Relaxed structures from a DFT study of one Au atom on free-standing pristine monolayer 1H-MoS2

They can include metastable forms and reference structures, such as a clean host or a free molecule. Learned potentials proposed many of the starting structures, and made any amorphous part.

A slab (AuMo27S54, net moment 1 μB), relaxed in r2SCAN+rVV10:
82
Lattice="14.2758 8.2421 0 -14.2758 8.2421 0 0 0 17" pbc="T T F"
S -1.589 0.92 5.808
S 1.588 0.92 5.808
S -6.346 3.665 5.812
S -3.174 3.665 5.811
S -0.001 3.663 5.812
S 3.173 3.665 5.811
S 6.345 3.665 5.812
S -11.1 6.412 5.808
S -7.93 6.412 5.811
S -4.759 6.411 5.812
S -1.587 6.41 5.812
S 1.586 6.41 5.812
S 4.758 6.412 5.812
S 7.929 6.412 5.811
S 11.099 6.412 5.808
S -9.516 9.16 5.812
S -6.344 9.16 5.812
S -3.173 9.157 5.811
S -0.001 9.157 5.811
S 3.172 9.157 5.811
S 6.343 9.16 5.812
S 9.515 9.16 5.811
S -4.758 11.907 5.812
S -1.588 11.903 5.808
S 1.587 11.903 5.808
S 4.757 11.907 5.812
S 0 14.654 5.805
Mo -3.175 1.834 7.367
Mo -0.001 1.831 7.368
Mo 3.174 1.835 7.367
Mo -7.932 4.581 7.368
Mo -4.76 4.58 7.368
Mo -1.587 4.579 7.368
Mo 1.586 4.579 7.368
Mo 4.759 4.58 7.368
Mo 7.931 4.581 7.369
Mo -12.685 7.33 7.361
Mo -9.515 7.328 7.367
Mo -6.344 7.328 7.368
Mo -3.173 7.326 7.368
Mo 0 7.326 7.368
Mo 3.172 7.327 7.368
Mo 6.344 7.328 7.368
Mo 9.514 7.328 7.367
Mo 12.684 7.33 7.361
Mo -7.93 10.076 7.368
Mo -4.758 10.075 7.369
Mo -1.587 10.072 7.367
Mo 1.586 10.072 7.367
Mo 4.757 10.075 7.368
Mo 7.929 10.076 7.368
Mo -3.171 12.823 7.368
Mo -0.001 12.817 7.361
Mo 3.17 12.823 7.368
S -1.589 0.917 8.925
S 1.588 0.918 8.925
S -6.346 3.665 8.925
S -3.174 3.665 8.925
S 0 3.662 8.924
S 3.173 3.665 8.925
S 6.345 3.665 8.925
S -11.102 6.413 8.925
S -7.93 6.412 8.925
S -4.759 6.411 8.925
S -1.587 6.41 8.925
S 1.586 6.41 8.925
S 4.758 6.412 8.925
S 7.93 6.412 8.925
S 11.101 6.413 8.925
S -9.516 9.16 8.924
S -6.344 9.16 8.925
S -3.173 9.158 8.925
S -0.001 9.157 8.924
S 3.172 9.158 8.925
S 6.343 9.16 8.925
S 9.515 9.16 8.924
S -4.757 11.907 8.925
S -1.586 11.904 8.925
S 1.585 11.904 8.925
S 4.757 11.907 8.924
S -0.001 14.653 8.893
Au -0.044 14.598 11.195

A slab (AuMo27S54, net moment 1 μB), relaxed in r2SCAN+rVV10:
82
Lattice="14.2758 8.2421 0 -14.2758 8.2421 0 0 0 17" pbc="T T F"
S -1.568 0.904 5.804
S -6.329 3.653 5.811
S -3.156 3.655 5.808
S 0.021 3.655 5.808
S 3.193 3.653 5.811
S -11.086 6.4 5.812
S -7.914 6.4 5.812
S -4.742 6.401 5.811
S -1.568 6.398 5.812
S 1.605 6.4 5.811
S 4.778 6.4 5.812
S 7.95 6.4 5.812
S -12.667 9.147 5.808
S -9.497 9.147 5.811
S -6.327 9.147 5.812
S -3.154 9.145 5.812
S 0.018 9.145 5.812
S 3.191 9.147 5.812
S 6.361 9.147 5.811
S 9.531 9.147 5.808
S -7.912 11.895 5.812
S -4.741 11.892 5.811
S -1.568 11.892 5.811
S 1.605 11.892 5.811
S 4.776 11.895 5.812
S -3.156 14.638 5.808
S 0.02 14.638 5.808
Mo -3.159 1.823 7.361
Mo 0.023 1.823 7.361
Mo -7.914 4.568 7.368
Mo -4.742 4.569 7.367
Mo -1.568 4.566 7.367
Mo 1.606 4.569 7.367
Mo 4.778 4.568 7.368
Mo -12.673 7.316 7.367
Mo -9.499 7.316 7.368
Mo -6.327 7.315 7.368
Mo -3.155 7.314 7.368
Mo 0.019 7.314 7.368
Mo 3.191 7.315 7.368
Mo 6.363 7.316 7.368
Mo 9.537 7.316 7.367
Mo -11.083 10.063 7.367
Mo -7.912 10.063 7.368
Mo -4.74 10.062 7.368
Mo -1.568 10.061 7.368
Mo 1.604 10.062 7.368
Mo 4.776 10.063 7.368
Mo 7.947 10.063 7.367
Mo -6.326 12.81 7.368
Mo -3.155 12.807 7.367
Mo 0.019 12.807 7.367
Mo 3.19 12.81 7.368
Mo -1.568 15.552 7.361
S -1.568 0.905 8.892
S -6.328 3.653 8.924
S -3.156 3.652 8.925
S 0.02 3.652 8.925
S 3.192 3.653 8.924
S -11.087 6.4 8.924
S -7.914 6.4 8.925
S -4.741 6.4 8.925
S -1.568 6.397 8.924
S 1.605 6.4 8.925
S 4.778 6.4 8.925
S 7.951 6.4 8.924
S -12.67 9.148 8.925
S -9.498 9.147 8.925
S -6.327 9.147 8.925
S -3.154 9.145 8.925
S 0.018 9.145 8.925
S 3.191 9.147 8.925
S 6.362 9.147 8.925
S 9.534 9.148 8.925
S -7.912 11.895 8.925
S -4.74 11.893 8.925
S -1.568 11.892 8.924
S 1.604 11.893 8.925
S 4.776 11.895 8.925
S -3.154 14.639 8.925
S 0.018 14.639 8.925
Au -1.571 0.934 11.196

A slab (AuMo27S54, net moment 1 μB), relaxed in r2SCAN+rVV10:
82
Lattice="14.2758 8.2421 0 -14.2758 8.2421 0 0 0 17" pbc="T T F"
S -3.177 3.641 5.808
S -0.001 3.641 5.804
S 3.175 3.641 5.808
S -7.933 6.389 5.811
S -4.761 6.389 5.811
S -1.589 6.391 5.808
S 1.587 6.391 5.808
S 4.76 6.389 5.811
S 7.931 6.389 5.811
S -12.689 9.132 5.808
S -9.519 9.136 5.812
S -6.347 9.136 5.811
S -3.174 9.137 5.811
S -0.001 9.134 5.812
S 3.172 9.137 5.811
S 6.345 9.136 5.812
S 9.517 9.136 5.812
S 12.687 9.132 5.808
S -7.93 11.883 5.811
S -4.76 11.883 5.811
S -1.587 11.881 5.811
S 1.585 11.881 5.811
S 4.758 11.883 5.811
S 7.928 11.883 5.811
S -3.174 14.629 5.811
S -0.001 14.628 5.811
S 3.172 14.629 5.811
Mo -0.001 1.803 7.361
Mo -4.762 4.557 7.367
Mo -1.592 4.559 7.361
Mo 1.59 4.559 7.361
Mo 4.76 4.557 7.367
Mo -9.519 7.304 7.368
Mo -6.347 7.305 7.368
Mo -3.175 7.306 7.367
Mo -0.001 7.302 7.367
Mo 3.173 7.306 7.367
Mo 6.345 7.305 7.368
Mo 9.517 7.304 7.368
Mo -11.106 10.052 7.367
Mo -7.932 10.052 7.368
Mo -4.76 10.051 7.368
Mo -1.588 10.05 7.368
Mo 1.586 10.05 7.368
Mo 4.758 10.052 7.368
Mo 7.93 10.052 7.368
Mo 11.104 10.052 7.367
Mo -6.345 12.799 7.368
Mo -3.173 12.798 7.368
Mo -0.001 12.797 7.368
Mo 3.171 12.798 7.368
Mo 6.343 12.799 7.368
Mo -1.588 15.543 7.367
Mo 1.586 15.543 7.367
S -3.175 3.642 8.925
S -0.001 3.641 8.892
S 3.173 3.642 8.925
S -7.933 6.389 8.925
S -4.761 6.389 8.924
S -1.589 6.388 8.925
S 1.588 6.388 8.925
S 4.759 6.389 8.924
S 7.931 6.389 8.925
S -12.691 9.133 8.925
S -9.52 9.136 8.924
S -6.347 9.136 8.925
S -3.174 9.136 8.925
S -0.001 9.133 8.924
S 3.172 9.136 8.925
S 6.345 9.136 8.925
S 9.518 9.136 8.924
S 12.689 9.133 8.925
S -7.931 11.883 8.925
S -4.76 11.883 8.925
S -1.587 11.882 8.925
S 1.585 11.882 8.925
S 4.758 11.883 8.925
S 7.929 11.883 8.925
S -3.173 14.629 8.925
S -0.001 14.628 8.924
S 3.171 14.629 8.925
Au -0.012 3.656 11.196

A slab (AuMo27S54, net moment 1 μB), relaxed in r2SCAN+rVV10:
82
Lattice="14.2758 8.2421 0 -14.2758 8.2421 0 0 0 17" pbc="T T F"
S -3.161 3.654 5.809
S 0.016 3.654 5.808
S 3.188 3.652 5.811
S -7.918 6.399 5.812
S -4.746 6.4 5.812
S -1.572 6.397 5.813
S 1.601 6.4 5.812
S 4.774 6.399 5.812
S 7.946 6.399 5.812
S -12.672 9.146 5.808
S -9.501 9.146 5.811
S -6.331 9.146 5.812
S -3.158 9.145 5.812
S 0.014 9.145 5.812
S 3.186 9.146 5.812
S 6.357 9.146 5.812
S 9.527 9.147 5.809
S 12.703 9.146 5.805
S -7.916 11.894 5.812
S -4.745 11.892 5.812
S -1.572 11.891 5.812
S 1.601 11.892 5.811
S 4.772 11.894 5.812
S 7.943 11.894 5.812
S -3.16 14.637 5.808
S 0.016 14.637 5.808
S 3.186 14.641 5.812
Mo 0.019 1.822 7.361
Mo -4.747 4.569 7.368
Mo -1.572 4.565 7.368
Mo 1.602 4.569 7.367
Mo 4.774 4.568 7.368
Mo -9.504 7.315 7.369
Mo -6.331 7.315 7.369
Mo -3.159 7.313 7.369
Mo 0.014 7.313 7.369
Mo 3.187 7.315 7.369
Mo 6.359 7.315 7.369
Mo 9.533 7.315 7.368
Mo -11.087 10.062 7.367
Mo -7.916 10.062 7.369
Mo -4.745 10.061 7.369
Mo -1.572 10.06 7.368
Mo 1.6 10.061 7.369
Mo 4.772 10.062 7.369
Mo 7.942 10.062 7.368
Mo 11.112 10.065 7.361
Mo -6.33 12.809 7.369
Mo -3.159 12.807 7.367
Mo 0.015 12.806 7.367
Mo 3.186 12.809 7.369
Mo 6.357 12.81 7.369
Mo -1.572 15.551 7.361
Mo 1.599 15.557 7.368
S -3.16 3.652 8.926
S 0.016 3.651 8.925
S 3.188 3.652 8.924
S -7.918 6.399 8.925
S -4.746 6.399 8.925
S -1.572 6.396 8.925
S 1.601 6.399 8.925
S 4.774 6.399 8.925
S 7.947 6.399 8.925
S -12.674 9.148 8.925
S -9.502 9.147 8.925
S -6.331 9.146 8.925
S -3.158 9.145 8.925
S 0.014 9.145 8.925
S 3.186 9.146 8.925
S 6.358 9.146 8.925
S 9.529 9.147 8.926
S 12.705 9.145 8.893
S -7.916 11.894 8.925
S -4.745 11.892 8.925
S -1.572 11.892 8.924
S 1.6 11.892 8.925
S 4.772 11.894 8.925
S 7.943 11.894 8.925
S -3.158 14.639 8.925
S 0.013 14.638 8.925
S 3.185 14.642 8.925
Au 12.769 9.107 11.195
